Relaxed structures from a DFT study of Sn on Si's site at the perfect 60° dislocation in Si (Fd-3m)

They can include metastable forms and reference structures, such as a clean host or a free molecule. Learned potentials proposed many of the starting structures, and made any amorphous part.

The defect in the dipole's cell (Si575Sn, charge -2), relaxed in r2SCAN:
576
Lattice="18.2425 -18.9558 -1.0481 21.6862 18.9558 0.6063 0 0 15.3992" pbc="T T T"
Si 23.818 -0.396 -0.178
Si 25.945 0.478 -0.173
Si 17.621 -2.762 -0.06
Si 19.847 -16.201 0.01
Si 22.121 -15.393 0.022
Si 15.472 -3.599 0.006
Si 22.086 -3.559 -0.023
Si 24.286 -2.738 0
Si 15.511 -15.442 0.067
Si 15.655 -13.09 0.135
Si 22.287 -13.029 0.072
Si 17.858 -12.253 0.09
Si 24.555 -12.265 0.112
Si 17.896 -9.894 0.109
Si 24.598 -9.873 0.11
Si 20.105 -9.085 0.084
Si 13.498 -6.836 0.146
Si 20.048 -6.723 0.053
Si 26.842 -6.651 0.124
Si 15.64 -5.952 0.088
Si 22.258 -5.924 0.051
Si 11.289 -3.179 0.142
Si 13.545 -9.155 0.176
Si 26.852 -9.076 0.169
Si 29.091 -5.761 0.183
Si 29.087 -3.302 0.17
Si 11.345 -9.885 0.343
Si 31.544 -2.632 0.349
Si 10.884 -0.93 0.327
Si 32.251 -0.327 0.447
Si 9.122 -6.141 0.482
Si 38.813 -0.434 0.515
Si 34.528 0.39 0.516
Si 6.905 -6.778 0.603
Si 9.133 -3.854 0.588
Si 34.977 2.724 0.729
Si 4.971 -2.736 0.755
Si 30.806 3.841 0.894
Si 33.036 6.763 0.88
Si 5.424 -0.402 0.968
Si 7.698 0.316 1.035
Si 1.148 0.419 0.974
Si 30.817 6.127 1.001
Si 8.401 2.622 1.132
Si 28.595 9.871 1.14
Si 29.059 0.913 1.15
Si 28.649 3.162 1.337
Si 10.839 3.288 1.34
Si 10.843 5.74 1.297
Si 26.439 6.822 1.337
Si 13.09 9.041 1.322
Si 26.394 9.141 1.307
Si 24.288 13.076 1.348
Si 17.674 5.911 1.432
Si 24.292 5.949 1.398
Si 13.095 6.622 1.363
Si 19.884 6.71 1.43
Si 19.83 9.072 1.399
Si 15.338 9.854 1.374
Si 22.04 9.883 1.374
Si 15.386 12.247 1.372
Si 22.083 12.241 1.394
Si 17.657 13.013 1.413
Si 24.438 15.428 1.417
Si 15.62 2.723 1.493
Si 22.307 2.752 1.543
Si 17.827 3.546 1.513
Si 24.453 3.6 1.483
Si 17.848 15.376 1.473
Si 20.117 16.186 1.48
Si 13.97 -0.459 1.671
Si 20.534 -0.411 1.729
Si 16.109 0.386 1.661
Si 22.71 0.409 1.738
Si 27.19 -0.285 1.757
Si 18.781 -15.398 1.947
Si 18.744 -3.569 1.884
Si 25.541 -3.495 1.946
Si 14.368 -2.81 1.924
Si 20.925 -2.759 1.876
Si 16.552 -16.248 1.97
Si 18.948 -13.04 2.003
Si 21.181 -12.233 1.998
Si 21.227 -9.867 2.008
Si 16.8 -9.102 2.039
Si 23.462 -9.076 2.025
Si 16.737 -6.748 2.014
Si 23.421 -6.698 1.987
Si 18.92 -5.929 1.97
Si 25.654 -5.881 2.024
Si 12.355 -3.908 2.046
Si 27.784 -2.605 2.019
Si 14.59 -12.271 2.068
Si 14.617 -9.933 2.097
Si 27.976 -9.922 2.112
Si 30.226 -6.623 2.134
Si 12.432 -6.191 2.123
Si 32.511 -5.885 2.241
Si 10.238 -9.165 2.306
Si 32.639 -3.501 2.281
Si 34.984 -2.769 2.346
Si 31.184 0.707 2.266
Si 10.226 -6.863 2.367
Si 35.522 -0.444 2.437
Si 8.115 -2.947 2.548
Si 37.783 0.375 2.456
Si 5.856 -5.954 2.552
Si 5.924 -3.625 2.647
Si 33.977 3.603 2.671
Si 10.839 -0.898 2.773
Si 31.768 2.933 2.759
Si 34.069 5.935 2.775
Si 2.192 -0.394 2.899
Si 4.47 0.418 2.938
Si 8.561 -0.663 2.956
Si 4.965 2.749 2.994
Si 29.721 6.829 2.976
Si 29.697 9.133 3.036
Si 7.303 3.472 3.059
Si 7.427 5.861 3.093
Si 27.553 6.051 3.242
Si 9.711 6.6 3.197
Si 11.961 9.9 3.219
Si 25.304 9.943 3.226
Si 12.148 2.623 3.321
Si 14.286 5.869 3.308
Si 16.518 6.688 3.344
Si 23.185 6.74 3.319
Si 16.477 9.067 3.309
Si 23.13 9.092 3.293
Si 18.714 9.855 3.325
Si 18.763 12.221 3.335
Si 25.334 12.27 3.258
Si 20.999 13.029 3.331
Si 25.56 2.805 3.418
Si 14.395 3.488 3.384
Si 21.171 3.56 3.446
Si 27.652 3.725 3.369
Si 21.004 5.918 3.362
Si 21.183 15.386 3.393
Si 23.417 16.229 3.373
Si 12.685 0.303 3.499
Si 18.989 2.749 3.461
Si 17.216 -0.425 3.628
Si 19.378 0.402 3.623
Si 23.927 -0.387 3.683
Si 26.095 0.495 3.684
Si 22.103 -3.553 3.816
Si 17.622 -2.768 3.796
Si 24.319 -2.737 3.839
Si 19.848 -16.197 3.86
Si 15.493 -15.442 3.901
Si 22.119 -15.384 3.87
Si 22.287 -13.023 3.92
Si 17.856 -12.255 3.936
Si 20.106 -9.084 3.931
Si 20.05 -6.72 3.899
Si 15.638 -5.959 3.943
Si 22.262 -5.92 3.898
Si 15.477 -3.605 3.851
Si 11.213 -2.999 3.857
Si 15.648 -13.087 3.973
Si 24.554 -12.259 3.959
Si 17.896 -9.894 3.957
Si 24.599 -9.869 3.958
Si 26.851 -9.073 4.017
Si 26.841 -6.649 3.971
Si 29.089 -5.762 4.031
Si 29.082 -3.311 3.979
Si 13.547 -9.188 4.055
Si 13.51 -6.877 4.05
Si 11.341 -9.91 4.198
Si 31.507 -2.643 4.189
Si 32.075 -0.309 4.208
Si 9.132 -6.095 4.32
Si 34.422 0.399 4.324
Si 6.915 -6.75 4.445
Si 9.126 -3.795 4.413
Si 38.819 -0.441 4.366
Si 5 -2.738 4.621
Si 34.95 2.723 4.561
Si 33.025 6.736 4.737
Si 1.133 0.426 4.816
Si 30.814 3.781 4.768
Si 5.528 -0.414 4.858
Si 30.808 6.081 4.862
Si 7.871 0.295 4.973
Si 8.435 2.629 4.992
Si 28.598 9.896 4.984
Si 10.849 5.747 5.15
Si 26.427 6.861 5.132
Si 26.391 9.173 5.127
Si 10.854 3.297 5.198
Si 24.294 5.954 5.236
Si 13.096 6.633 5.21
Si 13.085 9.058 5.164
Si 15.337 9.857 5.224
Si 22.042 9.882 5.227
Si 15.383 12.247 5.222
Si 22.086 12.24 5.246
Si 24.295 13.071 5.209
Si 15.612 2.72 5.34
Si 28.726 2.985 5.323
Si 24.443 3.602 5.323
Si 17.672 5.906 5.283
Si 19.884 6.706 5.284
Si 19.832 9.069 5.251
Si 17.652 13.009 5.261
Si 17.827 15.37 5.311
Si 24.46 15.425 5.28
Si 20.101 16.183 5.322
Si 22.3 2.756 5.382
Si 17.825 3.54 5.365
Si 13.839 -0.504 5.495
Si 16.006 0.373 5.496
Si 22.708 0.412 5.547
Si 20.545 -0.412 5.555
Si 18.749 -3.573 5.731
Si 20.928 -2.761 5.714
Si 27.25 -0.313 5.678
Si 16.536 -16.244 5.811
Si 18.772 -15.402 5.793
Si 21.178 -12.236 5.848
Si 23.417 -6.703 5.838
Si 18.928 -5.931 5.82
Si 12.284 -3.74 5.811
Si 25.537 -3.506 5.795
Si 14.37 -2.813 5.764
Si 27.787 -2.638 5.84
Si 18.943 -13.043 5.852
Si 14.608 -12.285 5.924
Si 21.224 -9.87 5.858
Si 16.805 -9.1 5.889
Si 23.46 -9.082 5.874
Si 16.745 -6.745 5.864
Si 12.384 -6.065 5.94
Si 25.65 -5.889 5.875
Si 14.634 -9.957 5.956
Si 27.977 -9.918 5.961
Si 30.226 -6.616 5.986
Si 10.242 -9.147 6.147
Si 32.511 -5.874 6.09
Si 32.639 -3.485 6.124
Si 10.217 -6.843 6.207
Si 34.983 -2.763 6.188
Si 35.481 -0.432 6.245
Si 31.38 0.65 6.223
Si 37.762 0.379 6.284
Si 5.873 -5.95 6.408
Si 8.175 -2.947 6.423
Si 29.1 0.884 6.406
Si 5.968 -3.618 6.513
Si 34.021 3.61 6.534
Si 31.828 2.934 6.633
Si 34.085 5.939 6.63
Si 2.171 -0.39 6.724
Si 4.43 0.43 6.744
Si 4.965 2.754 6.834
Si 29.713 6.85 6.815
Si 8.761 -0.721 6.914
Si 7.304 3.488 6.899
Si 7.426 5.872 6.938
Si 29.701 9.151 6.876
Si 9.711 6.607 7.045
Si 27.58 3.894 7.134
Si 27.506 6.176 7.059
Si 23.137 9.088 7.145
Si 11.962 9.905 7.069
Si 25.322 9.917 7.086
Si 25.352 12.255 7.114
Si 12.15 2.592 7.178
Si 25.555 2.816 7.246
Si 14.391 3.478 7.233
Si 14.283 5.861 7.153
Si 21.014 5.916 7.213
Si 16.514 6.684 7.194
Si 23.197 6.735 7.17
Si 16.475 9.062 7.156
Si 18.711 9.852 7.173
Si 18.76 12.217 7.182
Si 20.994 13.026 7.178
Si 21.175 15.383 7.23
Si 23.402 16.233 7.208
Si 18.995 2.747 7.31
Si 21.179 3.556 7.299
Si 17.218 -0.421 7.444
Si 12.747 0.277 7.424
Si 23.815 -0.397 7.513
Si 19.393 0.4 7.452
Si 25.944 0.474 7.485
Si 17.622 -2.762 7.639
Si 19.847 -16.201 7.706
Si 22.121 -15.393 7.719
Si 22.259 -5.925 7.749
Si 15.472 -3.599 7.706
Si 22.086 -3.56 7.657
Si 24.286 -2.739 7.671
Si 15.509 -15.442 7.765
Si 15.654 -13.09 7.834
Si 22.287 -13.029 7.77
Si 17.858 -12.254 7.788
Si 24.555 -12.265 7.811
Si 17.896 -9.895 7.807
Si 24.599 -9.873 7.809
Si 20.105 -9.086 7.783
Si 13.499 -6.836 7.845
Si 20.049 -6.724 7.752
Si 26.842 -6.651 7.82
Si 15.64 -5.952 7.788
Si 29.086 -3.301 7.806
Si 11.29 -3.179 7.843
Si 13.545 -9.155 7.875
Si 26.852 -9.076 7.867
Si 29.09 -5.761 7.887
Si 11.345 -9.885 8.042
Si 10.884 -0.93 8.028
Si 31.542 -2.631 8.052
Si 32.247 -0.326 8.144
Si 9.122 -6.141 8.182
Si 38.813 -0.434 8.206
Si 34.525 0.389 8.214
Si 6.905 -6.778 8.303
Si 9.133 -3.854 8.289
Si 34.975 2.723 8.427
Si 4.971 -2.736 8.454
Si 30.807 3.843 8.592
Si 33.036 6.764 8.579
Si 5.424 -0.403 8.666
Si 7.699 0.316 8.734
Si 1.148 0.419 8.668
Si 30.818 6.129 8.7
Si 8.401 2.621 8.831
Si 28.595 9.871 8.84
Si 29.053 0.916 8.854
Si 28.651 3.165 9.037
Si 10.839 3.288 9.039
Si 10.843 5.74 8.993
Si 26.439 6.821 9.037
Si 13.091 9.04 9.003
Si 26.394 9.14 9.007
Si 24.288 13.075 9.047
Si 17.675 5.91 9.13
Si 24.295 5.941 9.096
Si 13.095 6.622 9.053
Si 19.886 6.709 9.129
Si 19.831 9.071 9.098
Si 15.339 9.855 9.07
Si 22.041 9.881 9.074
Si 15.386 12.248 9.069
Si 22.083 12.24 9.092
Si 17.657 13.013 9.108
Si 17.849 15.376 9.148
Si 24.438 15.427 9.115
Si 15.622 2.723 9.192
Si 22.309 2.75 9.241
Si 17.829 3.546 9.213
Si 24.459 3.588 9.176
Si 20.118 16.186 9.165
Si 13.972 -0.459 9.371
Si 20.535 -0.413 9.426
Si 27.152 -0.246 9.424
Si 16.111 0.386 9.361
Si 22.711 0.408 9.433
Si 18.783 -15.399 9.644
Si 18.752 -3.569 9.581
Si 25.503 -3.498 9.621
Si 14.37 -2.81 9.625
Si 20.935 -2.76 9.569
Si 27.692 -2.551 9.567
Si 16.554 -16.247 9.667
Si 18.948 -13.04 9.702
Si 21.181 -12.234 9.696
Si 21.226 -9.869 9.707
Si 16.801 -9.101 9.738
Si 23.461 -9.08 9.724
Si 16.738 -6.747 9.713
Si 23.421 -6.7 9.687
Si 18.922 -5.929 9.669
Si 25.655 -5.885 9.722
Si 12.357 -3.908 9.747
Si 14.591 -12.271 9.767
Si 14.617 -9.932 9.796
Si 27.976 -9.929 9.809
Si 30.239 -6.661 9.819
Si 12.433 -6.191 9.823
Si 32.518 -5.889 9.943
Si 10.239 -9.165 10.006
Si 32.69 -3.502 9.961
Si 35.016 -2.771 10.029
Si 31.185 0.706 9.967
Si 10.226 -6.864 10.067
Si 35.533 -0.442 10.13
Si 8.113 -2.946 10.248
Si 37.791 0.375 10.15
Si 5.855 -5.954 10.252
Si 5.922 -3.625 10.347
Si 33.977 3.603 10.37
Si 10.839 -0.898 10.474
Si 31.766 2.935 10.457
Si 34.069 5.935 10.474
Si 2.189 -0.394 10.596
Si 4.469 0.416 10.635
Si 8.56 -0.663 10.655
Si 4.964 2.747 10.692
Si 29.721 6.828 10.676
Si 29.697 9.132 10.736
Si 7.302 3.47 10.758
Si 7.425 5.857 10.792
Si 27.553 6.05 10.943
Si 9.71 6.596 10.895
Si 11.969 9.876 10.905
Si 25.304 9.942 10.925
Si 12.148 2.623 11.02
Si 14.285 5.871 11.003
Si 16.518 6.688 11.042
Si 23.188 6.734 11.018
Si 16.477 9.066 11.006
Si 23.131 9.088 10.993
Si 18.714 9.856 11.023
Si 18.764 12.221 11.032
Si 25.333 12.27 10.958
Si 21 13.029 11.028
Si 25.56 2.803 11.121
Si 14.395 3.49 11.081
Si 21.174 3.559 11.146
Si 27.652 3.724 11.07
Si 21.005 5.918 11.061
Si 21.179 15.387 11.086
Si 23.414 16.229 11.069
Si 12.685 0.303 11.198
Si 18.991 2.748 11.16
Si 17.219 -0.424 11.329
Si 19.382 0.401 11.322
Si 23.918 -0.386 11.383
Si 26.084 0.493 11.387
Si 22.105 -3.553 11.517
Si 17.629 -2.768 11.496
Si 24.318 -2.734 11.538
Si 19.845 -16.199 11.559
Si 15.505 -15.434 11.6
Si 22.116 -15.389 11.57
Si 22.282 -13.029 11.62
Si 17.86 -12.252 11.636
Si 20.107 -9.083 11.631
Si 20.052 -6.719 11.599
Si 15.639 -5.959 11.643
Si 22.264 -5.92 11.599
Si 15.483 -3.604 11.551
Si 11.212 -2.999 11.556
Si 15.652 -13.081 11.672
Si 24.548 -12.27 11.658
Si 17.897 -9.892 11.656
Si 24.589 -9.885 11.658
Si 26.839 -9.098 11.716
Si 13.511 -6.876 11.75
Si 26.827 -6.685 11.671
Si 29.094 -5.907 11.735
Sn 29.12 -3.27 11.663
Si 13.549 -9.188 11.755
Si 11.342 -9.91 11.898
Si 31.694 -2.594 11.9
Si 32.135 -0.264 11.909
Si 9.131 -6.095 12.02
Si 34.461 0.422 12.025
Si 6.915 -6.75 12.145
Si 9.125 -3.795 12.113
Si 38.82 -0.441 12.065
Si 4.996 -2.738 12.321
Si 34.965 2.739 12.261
Si 33.026 6.736 12.437
Si 1.134 0.424 12.515
Si 30.814 3.781 12.47
Si 5.525 -0.414 12.558
Si 30.809 6.081 12.562
Si 7.869 0.294 12.672
Si 8.433 2.628 12.692
Si 28.598 9.895 12.684
Si 10.848 5.745 12.849
Si 26.427 6.861 12.832
Si 26.391 9.173 12.827
Si 10.854 3.296 12.897
Si 24.295 5.95 12.939
Si 13.097 6.629 12.909
Si 13.088 9.05 12.863
Si 15.339 9.852 12.923
Si 22.041 9.882 12.925
Si 15.39 12.242 12.921
Si 22.085 12.241 12.945
Si 24.294 13.072 12.909
Si 15.611 2.723 13.04
Si 28.725 2.984 13.024
Si 24.446 3.597 13.03
Si 17.671 5.907 12.982
Si 19.884 6.706 12.983
Si 19.831 9.07 12.95
Si 17.658 13.008 12.961
Si 17.837 15.369 13.011
Si 24.454 15.426 12.98
Si 20.107 16.183 13.021
Si 22.3 2.756 13.084
Si 17.825 3.54 13.064
Si 13.839 -0.503 13.194
Si 16.007 0.375 13.196
Si 20.547 -0.413 13.258
Si 22.71 0.413 13.253
Si 18.755 -3.572 13.434
Si 20.937 -2.76 13.421
Si 27.222 -0.285 13.41
Si 16.539 -16.243 13.513
Si 18.775 -15.402 13.495
Si 21.178 -12.237 13.548
Si 23.418 -6.704 13.538
Si 18.929 -5.93 13.52
Si 12.285 -3.74 13.509
Si 25.504 -3.508 13.518
Si 14.372 -2.813 13.462
Si 18.943 -13.043 13.553
Si 14.609 -12.284 13.624
Si 21.222 -9.871 13.559
Si 16.806 -9.099 13.589
Si 23.459 -9.084 13.575
Si 16.746 -6.744 13.564
Si 12.385 -6.066 13.639
Si 25.652 -5.893 13.577
Si 14.635 -9.957 13.656
Si 27.976 -9.925 13.663
Si 30.238 -6.654 13.701
Si 27.698 -2.587 13.686
Si 10.242 -9.147 13.846
Si 32.518 -5.881 13.788
Si 10.217 -6.843 13.906
Si 32.693 -3.49 13.851
Si 35.016 -2.765 13.904
Si 31.388 0.651 13.926
Si 35.493 -0.429 13.951
Si 37.771 0.379 13.988
Si 5.872 -5.95 14.107
Si 8.174 -2.947 14.122
Si 29.104 0.881 14.102
Si 5.966 -3.617 14.212
Si 34.023 3.612 14.235
Si 31.829 2.935 14.334
Si 34.086 5.94 14.331
Si 2.169 -0.39 14.427
Si 4.428 0.429 14.446
Si 4.963 2.753 14.535
Si 29.713 6.849 14.515
Si 8.76 -0.721 14.614
Si 7.302 3.486 14.6
Si 7.425 5.868 14.639
Si 29.701 9.15 14.576
Si 9.71 6.603 14.746
Si 27.578 3.893 14.835
Si 27.506 6.176 14.759
Si 23.136 9.09 14.844
Si 11.969 9.88 14.782
Si 25.321 9.918 14.785
Si 25.351 12.256 14.814
Si 12.149 2.592 14.878
Si 14.391 3.479 14.935
Si 14.281 5.863 14.857
Si 21.012 5.917 14.913
Si 16.513 6.683 14.894
Si 23.196 6.737 14.869
Si 16.475 9.061 14.857
Si 18.71 9.853 14.874
Si 18.761 12.218 14.884
Si 20.995 13.027 14.879
Si 21.17 15.384 14.936
Si 23.399 16.233 14.912
Si 18.994 2.748 15.01
Si 25.552 2.819 14.965
Si 21.178 3.557 15
Si 17.217 -0.42 15.144
Si 12.747 0.277 15.123
Si 19.393 0.401 15.154
